Relaxed structures: Sr2ScO3F

Films of Sr2ScO3F with (100) faces were cut to different thicknesses. Each has the bulk's composition, and bare surfaces. Indices refer to the conventional cell of the ordered crystal (P4/nmm). The in-plane lattice was held at the bulk's, and all atoms relaxed.

Sr2ScO3F (P4/nmm), relaxed in HSE06:
{"group": "P4/nmm", "origin": 2, "cell": {"a": 4.046, "c": 12.874}, "sites": [["F", "2c", 0.25, 0.25, 0.4317], ["O", "2c", 0.25, 0.25, 0.0825], ["O", "4f", 0.25, 0.75, 0.2607], ["Sc", "2c", 0.25, 0.25, 0.237], ["Sr", "2c", 0.25, 0.25, 0.6228], ["Sr", "2c", 0.25, 0.25, 0.8967]]}

Sr2ScO3F (P4/nmm), relaxed in PBEsol:
{"group": "P4/nmm", "origin": 2, "cell": {"a": 4.025, "c": 12.78}, "sites": [["F", "2c", 0.25, 0.25, 0.4313], ["O", "2c", 0.25, 0.25, 0.082], ["O", "4f", 0.25, 0.75, 0.2615], ["Sc", "2c", 0.25, 0.25, 0.2374], ["Sr", "2c", 0.25, 0.25, 0.6221], ["Sr", "2c", 0.25, 0.25, 0.8959]]}

The (100) surface of Sr2ScO3F (P4/nmm), 4.0 Å film, relaxed in HSE06:
14
Lattice="4.0458 0 0 0 12.8733 0 0 0 15.0123" pbc="T T F"
O 0 9.618 6.291
Sc 2.023 9.923 6.455
O 0 3.328 6.603
F 2.023 7.273 6.723
Sr 2.023 1.337 6.821
O 2.023 11.852 6.78
Sr 2.023 4.861 6.917
Sr 0 8.012 8.095
O 0 1.021 8.232
Sr 0 11.537 8.191
F 0 5.6 8.289
O 2.023 9.546 8.409
Sc 0 2.95 8.557
O 2.023 3.255 8.721

The (100) surface of Sr2ScO3F (P4/nmm), 4.0 Å film, relaxed in PBEsol:
14
Lattice="4.0247 0 0 0 12.78 0 0 0 15.0123" pbc="T T F"
O 0 9.525 6.325
Sc 2.012 9.827 6.482
O 0 3.309 6.573
Sr 2.012 1.332 6.815
F 2.012 7.239 6.753
O 2.012 11.759 6.804
Sr 2.012 4.835 6.886
Sr 0 7.945 8.126
O 0 1.021 8.208
Sr 0 11.448 8.198
F 0 5.542 8.259
O 2.012 9.471 8.439
Sc 0 2.953 8.53
O 2.012 3.255 8.687

The (100) surface of Sr2ScO3F (P4/nmm), 4.0 Å film, relaxed in r2SCAN:
14
Lattice="4.0442 0 0 0 12.8775 0 0 0 15.0123" pbc="T T F"
O 0 9.592 6.332
Sc 2.022 9.899 6.491
O 0 3.327 6.553
Sr 2.022 1.337 6.798
F 2.022 7.302 6.768
O 2.022 11.841 6.797
Sr 2.022 4.875 6.862
O 0 1.037 8.215
F 0 5.576 8.245
Sr 0 8.002 8.15
Sr 0 11.541 8.214
Sc 0 2.979 8.522
O 2.022 9.551 8.46
O 2.022 3.286 8.68

The (100) surface of Sr2ScO3F (P4/nmm), 6.0 Å film, relaxed in HSE06:
21
Lattice="4.0458 0 0 0 12.8733 0 0 0 17.0245" pbc="T T F"
O 0 3.332 6.408
O 0 9.587 6.447
Sr 2.023 4.823 6.571
Sc 2.023 9.968 6.564
Sr 2.023 1.309 6.742
O 2.023 11.908 6.81
F 2.023 7.108 6.928
O 0 1.151 8.512
Sc 0 3.143 8.512
O 2.023 3.323 8.512
F 0 5.363 8.512
Sr 0 7.966 8.512
O 2.023 9.591 8.512
Sr 0 11.541 8.512
F 2.023 7.108 10.097
O 2.023 11.908 10.215
Sr 2.023 1.309 10.283
Sr 2.023 4.823 10.453
Sc 2.023 9.968 10.461
O 0 3.332 10.617
O 0 9.587 10.578

The (100) surface of Sr2ScO3F (P4/nmm), 6.0 Å film, relaxed in PBEsol:
21
Lattice="4.0247 0 0 0 12.78 0 0 0 17.0245" pbc="T T F"
O 0 3.314 6.415
O 0 9.496 6.464
Sr 2.012 4.8 6.589
Sc 2.012 9.88 6.567
Sr 2.012 1.306 6.754
O 2.012 11.819 6.83
F 2.012 7.074 6.951
O 0 1.134 8.512
Sc 0 3.122 8.512
O 2.012 3.309 8.512
F 0 5.337 8.512
Sr 0 7.905 8.512
O 2.012 9.521 8.512
Sr 0 11.439 8.512
F 2.012 7.074 10.073
O 2.012 11.819 10.195
Sr 2.012 1.306 10.27
Sr 2.012 4.8 10.435
Sc 2.012 9.88 10.457
O 0 3.314 10.609
O 0 9.496 10.56

The (100) surface of Sr2ScO3F (P4/nmm), 6.0 Å film, relaxed in r2SCAN:
21
Lattice="4.0442 0 0 0 12.8775 0 0 0 17.0245" pbc="T T F"
O 0 3.336 6.406
O 0 9.569 6.443
Sr 2.022 4.841 6.58
Sc 2.022 9.958 6.557
Sr 2.022 1.314 6.736
O 2.022 11.906 6.811
F 2.022 7.132 6.959
O 0 1.147 8.512
Sc 0 3.141 8.512
O 2.022 3.33 8.512
F 0 5.371 8.512
Sr 0 7.961 8.512
O 2.022 9.602 8.512
Sr 0 11.531 8.512
F 2.022 7.132 10.065
O 2.022 11.906 10.213
Sr 2.022 1.314 10.289
Sr 2.022 4.841 10.444
Sc 2.022 9.958 10.468
O 0 3.336 10.618
O 0 9.569 10.581

The (100) surface of Sr2ScO3F (P4/nmm), 8.0 Å film, relaxed in HSE06:
28
Lattice="4.0458 0 0 0 12.8733 0 0 0 19.0368" pbc="T T F"
O 0 9.758 6.223
Sc 2.023 10.138 6.399
O 0 3.294 6.559
Sr 2.023 4.81 6.736
F 2.023 7.149 6.693
Sr 2.023 1.454 6.91
O 2.023 12.005 6.889
Sr 0 8.014 8.025
O 2.023 9.507 8.285
F 0 5.511 8.366
Sr 0 11.613 8.435
O 0 1.176 8.602
Sc 0 3.181 8.691
O 2.023 3.413 8.711
O 0 9.46 10.326
Sc 2.023 9.692 10.345
O 2.023 11.697 10.435
Sr 2.023 1.26 10.602
F 2.023 7.362 10.671
O 0 3.366 10.752
Sr 2.023 4.859 11.012
O 0 0.869 12.148
Sr 0 11.419 12.126
F 0 5.725 12.343
Sr 0 8.063 12.301
O 2.023 9.579 12.478
Sc 0 2.735 12.638
O 2.023 3.116 12.814

The (100) surface of Sr2ScO3F (P4/nmm), 8.0 Å film, relaxed in PBEsol:
28
Lattice="4.0247 0 0 0 12.78 0 0 0 19.0368" pbc="T T F"
O 0 9.683 6.233
Sc 2.012 10.066 6.397
O 0 3.269 6.575
F 2.012 7.121 6.711
Sr 2.012 4.794 6.761
Sr 2.012 1.458 6.927
O 2.012 11.927 6.912
Sr 0 7.963 8.026
F 0 5.484 8.345
O 2.012 9.448 8.283
Sr 0 11.518 8.437
O 0 1.165 8.607
Sc 0 3.165 8.698
O 2.012 3.415 8.732
O 0 9.365 10.305
Sc 2.012 9.615 10.338
O 2.012 11.615 10.43
Sr 2.012 1.262 10.6
F 2.012 7.296 10.692
O 0 3.332 10.754
Sr 2.012 4.817 11.011
O 0 0.853 12.125
Sr 0 11.322 12.109
F 0 5.659 12.325
Sr 0 7.986 12.276
O 2.012 9.511 12.462
Sc 0 2.714 12.639
O 2.012 3.097 12.804

The (100) surface of Sr2ScO3F (P4/nmm), 8.0 Å film, relaxed in r2SCAN:
28
Lattice="4.0442 0 0 0 12.8775 0 0 0 19.0368" pbc="T T F"
O 0 9.704 6.253
Sc 2.022 10.095 6.412
O 0 3.31 6.531
Sr 2.022 4.82 6.722
F 2.022 7.165 6.778
Sr 2.022 1.433 6.887
O 2.022 11.979 6.881
Sr 0 8 8.107
O 2.022 9.529 8.321
F 0 5.494 8.407
Sr 0 11.59 8.436
O 0 1.16 8.567
Sc 0 3.168 8.661
O 2.022 3.405 8.684
O 0 9.472 10.353
Sc 2.022 9.709 10.376
O 2.022 11.717 10.469
Sr 2.022 1.288 10.601
F 2.022 7.383 10.63
O 0 3.349 10.716
Sr 2.022 4.877 10.93
Sr 0 11.444 12.149
O 0 0.899 12.156
F 0 5.713 12.259
Sr 0 8.058 12.315
O 2.022 9.568 12.506
Sc 0 2.783 12.624
O 2.022 3.173 12.784

The (100) surface of Sr2ScO3F (P4/nmm), 10.1 Å film, relaxed in HSE06:
35
Lattice="4.0458 0 0 0 12.8733 0 0 0 21.0491" pbc="T T F"
O 0 3.388 6.391
O 0 9.592 6.392
Sr 2.023 4.781 6.529
Sc 2.023 9.989 6.549
Sr 2.023 1.301 6.827
O 2.023 11.895 6.908
F 2.023 7.069 6.963
Sr 0 7.98 8.364
O 0 1.135 8.457
Sc 0 3.138 8.495
O 2.023 3.357 8.486
O 2.023 9.534 8.467
Sr 0 11.534 8.548
F 0 5.442 8.641
Sr 2.023 1.342 10.525
O 0 3.294 10.525
Sr 2.023 4.929 10.525
F 2.023 7.339 10.525
O 0 9.505 10.525
Sc 2.023 9.775 10.525
O 2.023 11.81 10.525
F 0 5.442 12.408
Sr 0 11.534 12.501
O 0 1.135 12.592
Sc 0 3.138 12.554
O 2.023 3.357 12.564
O 2.023 9.534 12.582
Sr 0 7.98 12.685
F 2.023 7.069 14.086
O 2.023 11.895 14.141
Sr 2.023 1.301 14.222
Sr 2.023 4.781 14.52
Sc 2.023 9.989 14.5
O 0 3.388 14.658
O 0 9.592 14.657

The (100) surface of Sr2ScO3F (P4/nmm), 10.1 Å film, relaxed in PBEsol:
35
Lattice="4.0247 0 0 0 12.78 0 0 0 21.0491" pbc="T T F"
O 0 3.387 6.403
O 0 9.493 6.421
Sr 2.012 4.761 6.551
Sc 2.012 9.895 6.563
Sr 2.012 1.292 6.842
O 2.012 11.803 6.931
F 2.012 7.027 7.025
O 0 1.118 8.436
Sr 0 7.917 8.401
Sc 0 3.118 8.498
O 2.012 3.346 8.495
O 2.012 9.469 8.48
Sr 0 11.439 8.549
F 0 5.406 8.699
Sr 2.012 1.352 10.525
O 0 3.228 10.525
Sr 2.012 4.901 10.525
F 2.012 7.296 10.525
O 0 9.429 10.525
Sc 2.012 9.716 10.525
O 2.012 11.741 10.525
F 0 5.406 12.35
Sr 0 11.439 12.5
O 0 1.118 12.613
Sc 0 3.118 12.551
O 2.012 3.346 12.554
Sr 0 7.917 12.648
O 2.012 9.469 12.569
F 2.012 7.027 14.024
O 2.012 11.803 14.118
Sr 2.012 1.292 14.207
Sr 2.012 4.761 14.498
Sc 2.012 9.895 14.486
O 0 3.387 14.646
O 0 9.493 14.628

The (100) surface of Sr2ScO3F (P4/nmm), 10.1 Å film, relaxed in r2SCAN:
35
Lattice="4.0442 0 0 0 12.8775 0 0 0 21.0491" pbc="T T F"
O 0 3.379 6.391
O 0 9.574 6.392
Sr 2.022 4.8 6.548
Sc 2.022 9.982 6.542
Sr 2.022 1.309 6.819
O 2.022 11.896 6.906
F 2.022 7.09 7.008
Sr 0 7.977 8.381
O 0 1.131 8.471
Sc 0 3.136 8.496
O 2.022 3.361 8.493
O 2.022 9.547 8.468
Sr 0 11.527 8.548
F 0 5.442 8.618
Sr 2.022 1.346 10.525
O 0 3.315 10.525
Sr 2.022 4.934 10.525
F 2.022 7.35 10.525
O 0 9.497 10.525
Sc 2.022 9.779 10.525
O 2.022 11.814 10.525
F 0 5.442 12.431
Sr 0 11.527 12.501
O 0 1.131 12.578
Sc 0 3.136 12.553
O 2.022 3.361 12.556
O 2.022 9.547 12.581
Sr 0 7.977 12.668
F 2.022 7.09 14.041
O 2.022 11.896 14.143
Sr 2.022 1.309 14.231
Sr 2.022 4.8 14.502
Sc 2.022 9.982 14.507
O 0 3.379 14.658
O 0 9.574 14.658
